Relaxed structures: R-3m KYS2(0001) on Fd-3m Si(110)

6 cells of KYS2(0001) on 4 of Si(110), with [11-20] along [1-10]; the film is strained by +3.8% and −4.6% in the plane and +0.5% along its normal. The learned potential PET-MAD placed the film on the substrate, for up to three pairs of terminations. DFT then relaxed up to 6 Å on each side of the interface, with the rest of the substrate held and the rest of the film rigid, and the same atoms of each slab alone.

The interface (8 H, 18 K, 36 S, 96 Si and 18 Y atoms), relaxed in r2SCAN+rVV10:
176
Lattice="3.8403 0 0 0 21.724 0 0 0 60.48" pbc="T T F"
H 0.008 2.223 6.732
H 1.932 4.58 6.732
H 0.008 7.654 6.732
H 1.932 10.011 6.732
H 0.008 13.085 6.732
H 1.932 15.442 6.732
H 0.008 18.516 6.732
H 1.932 20.873 6.732
Si 1.927 0.02 7.947
Si 0.008 1.355 7.948
Si 1.927 5.451 7.947
Si 0.008 6.786 7.948
Si 1.927 10.882 7.947
Si 0.008 12.217 7.948
Si 1.927 16.313 7.947
Si 0.008 17.648 7.948
Si 0.006 2.723 9.848
Si 1.927 4.077 9.847
Si 0.006 8.154 9.848
Si 1.927 9.508 9.847
Si 0.006 13.585 9.848
Si 1.927 14.939 9.847
Si 0.006 19.016 9.848
Si 1.927 20.37 9.847
Si 1.922 0.004 11.762
Si 0.004 1.359 11.76
Si 1.922 5.435 11.762
Si 0.004 6.79 11.76
Si 1.922 10.866 11.762
Si 0.004 12.221 11.76
Si 1.922 16.297 11.762
Si 0.004 17.652 11.76
Si 0 2.715 13.675
Si 1.92 4.073 13.675
Si 0 8.146 13.675
Si 1.92 9.504 13.675
Si 0 13.578 13.675
Si 1.92 14.935 13.675
Si 0 19.009 13.675
Si 1.92 20.366 13.675
Si 1.92 0 15.595
Si 0 1.358 15.595
Si 1.92 5.431 15.595
Si 0 6.789 15.595
Si 1.92 10.862 15.595
Si 0 12.22 15.595
Si 1.92 16.293 15.595
Si 0 17.651 15.595
Si 0 2.715 17.515
Si 1.92 4.073 17.515
Si 0 8.146 17.515
Si 1.92 9.504 17.515
Si 0 13.578 17.515
Si 1.92 14.935 17.515
Si 0 19.009 17.515
Si 1.92 20.366 17.515
Si 1.92 0 19.435
Si 0 1.358 19.435
Si 1.92 5.431 19.435
Si 0 6.789 19.435
Si 1.92 10.862 19.435
Si 0 12.22 19.435
Si 1.92 16.293 19.435
Si 0 17.651 19.435
Si 0 2.715 21.356
Si 1.92 4.073 21.356
Si 0 8.146 21.356
Si 1.92 9.504 21.356
Si 0 13.578 21.356
Si 1.92 14.935 21.356
Si 0 19.009 21.356
Si 1.92 20.366 21.356
Si 1.92 0 23.276
Si 0 1.358 23.276
Si 1.92 5.431 23.276
Si 0 6.789 23.276
Si 1.92 10.862 23.276
Si 0 12.22 23.276
Si 1.92 16.293 23.276
Si 0 17.651 23.276
Si 0.005 2.667 25.231
Si 1.925 4.03 25.171
Si 0.002 8.12 25.224
Si 1.92 9.49 25.203
Si 3.838 13.63 25.169
Si 1.917 14.99 25.237
Si 3.837 19.032 25.182
Si 1.917 20.397 25.231
Si 1.931 5.392 27.099
Si 0.01 6.735 27.132
Si 1.917 10.949 27.095
Si 3.833 12.266 27.092
Si 3.83 17.698 27.132
Si 0.001 1.36 27.208
Si 1.911 16.332 27.191
Si 1.923 21.682 27.225
Si 1.965 9.138 28.496
Si 1.953 3.619 28.581
Si 3.784 14.042 28.565
Si 3.806 19.479 28.619
Si 0.047 8.008 29.13
Si 0.032 2.519 29.312
Si 1.863 15.15 29.275
Si 1.887 20.583 29.375
K 3.464 0.653 32.271
K 3.411 7.915 32.45
K 3.535 15.309 32.354
S 1.571 13.972 34.328
S 1.545 21.191 34.346
S 3.458 3.032 34.359
S 1.522 6.696 34.389
S 3.465 10.274 34.375
S 3.474 17.541 34.384
Y 1.539 1.815 35.84
Y 3.449 5.389 35.801
Y 3.482 12.664 35.759
Y 3.466 19.904 35.785
Y 1.541 9.072 35.879
Y 1.556 16.317 35.864
S 3.461 0.56 37.344
S 1.532 4.198 37.338
S 1.557 11.471 37.319
S 3.476 15.039 37.341
S 1.547 18.702 37.336
S 3.46 7.799 37.359
K 3.465 2.924 39.481
K 1.545 6.544 39.481
K 3.465 10.165 39.481
K 1.545 13.786 39.481
K 3.465 17.406 39.481
K 1.545 21.027 39.481
S 1.545 1.732 41.641
S 3.465 5.353 41.641
S 1.545 8.973 41.641
S 3.465 12.594 41.641
S 1.545 16.215 41.641
S 3.465 19.835 41.641
Y 3.466 0.51 43.138
Y 1.546 4.131 43.138
Y 3.466 7.752 43.138
Y 1.546 11.372 43.138
Y 3.466 14.993 43.138
Y 1.546 18.614 43.138
S 3.466 2.908 44.634
S 1.546 6.528 44.634
S 3.466 10.149 44.634
S 1.546 13.77 44.634
S 3.466 17.39 44.634
S 1.546 21.011 44.634
K 1.545 1.717 46.792
K 3.465 5.338 46.792
K 1.545 8.958 46.792
K 3.465 12.579 46.792
K 1.545 16.2 46.792
K 3.465 19.82 46.792
S 3.465 0.477 48.925
S 1.545 4.052 48.927
S 3.465 7.718 48.925
S 1.545 11.293 48.927
S 3.465 14.96 48.925
S 1.545 18.535 48.927
Y 1.546 6.43 50.38
Y 1.546 13.671 50.38
Y 1.546 20.912 50.38
Y 3.466 2.861 50.468
Y 3.466 10.103 50.468
Y 3.466 17.344 50.468
S 1.546 1.574 51.933
S 3.467 5.233 51.891
S 1.546 8.815 51.933
S 3.467 12.474 51.891
S 1.546 16.057 51.933
S 3.467 19.715 51.891
K 3.468 0.278 53.766
K 3.468 7.519 53.766
K 3.468 14.76 53.766

The strained slab of R-3m KYS2(0001) alone (18 K, 36 S and 18 Y atoms), relaxed in r2SCAN+rVV10:
72
Lattice="3.8403 0 0 0 21.724 0 0 0 34.56" pbc="T T F"
K 3.471 0.786 6.67
K 3.472 8.028 6.67
K 3.471 15.269 6.67
S 3.47 3.079 8.509
S 1.551 6.731 8.474
S 3.47 10.321 8.509
S 1.55 13.973 8.473
S 3.47 17.562 8.509
S 1.55 21.214 8.474
Y 3.471 5.438 9.938
Y 3.47 12.68 9.938
Y 3.47 19.921 9.938
Y 1.55 1.876 10.026
Y 1.55 9.117 10.026
Y 1.55 16.359 10.026
S 3.47 0.588 11.477
S 1.55 4.252 11.473
S 3.47 7.829 11.477
S 1.55 11.493 11.473
S 3.47 15.07 11.477
S 1.55 18.735 11.473
K 3.469 2.96 13.626
K 1.549 6.581 13.626
K 3.469 10.201 13.626
K 1.549 13.822 13.626
K 3.469 17.443 13.626
K 1.549 21.063 13.626
S 1.549 1.768 15.786
S 3.469 5.389 15.786
S 1.549 9.01 15.786
S 3.469 12.63 15.786
S 1.549 16.251 15.786
S 3.469 19.872 15.786
Y 3.469 0.547 17.282
Y 1.549 4.168 17.282
Y 3.469 7.788 17.282
Y 1.549 11.409 17.282
Y 3.469 15.029 17.282
Y 1.549 18.65 17.282
S 3.47 2.944 18.778
S 1.55 6.565 18.778
S 3.47 10.185 18.778
S 1.55 13.806 18.778
S 3.47 17.427 18.778
S 1.55 21.047 18.778
K 1.549 1.753 20.937
K 3.469 5.374 20.937
K 1.549 8.995 20.937
K 3.469 12.615 20.937
K 1.549 16.236 20.937
K 3.469 19.857 20.937
S 3.469 0.513 23.069
S 1.549 4.088 23.072
S 3.469 7.755 23.069
S 1.549 11.33 23.072
S 3.469 14.996 23.069
S 1.549 18.571 23.072
Y 1.549 6.466 24.524
Y 1.549 13.707 24.524
Y 1.549 20.949 24.524
Y 3.469 2.898 24.613
Y 3.469 10.139 24.613
Y 3.469 17.38 24.613
S 3.471 5.269 26.035
S 3.471 12.51 26.035
S 3.471 19.752 26.035
S 1.55 1.61 26.078
S 1.55 8.852 26.078
S 1.55 16.093 26.078
K 3.472 0.314 27.91
K 3.472 7.555 27.91
K 3.472 14.797 27.91
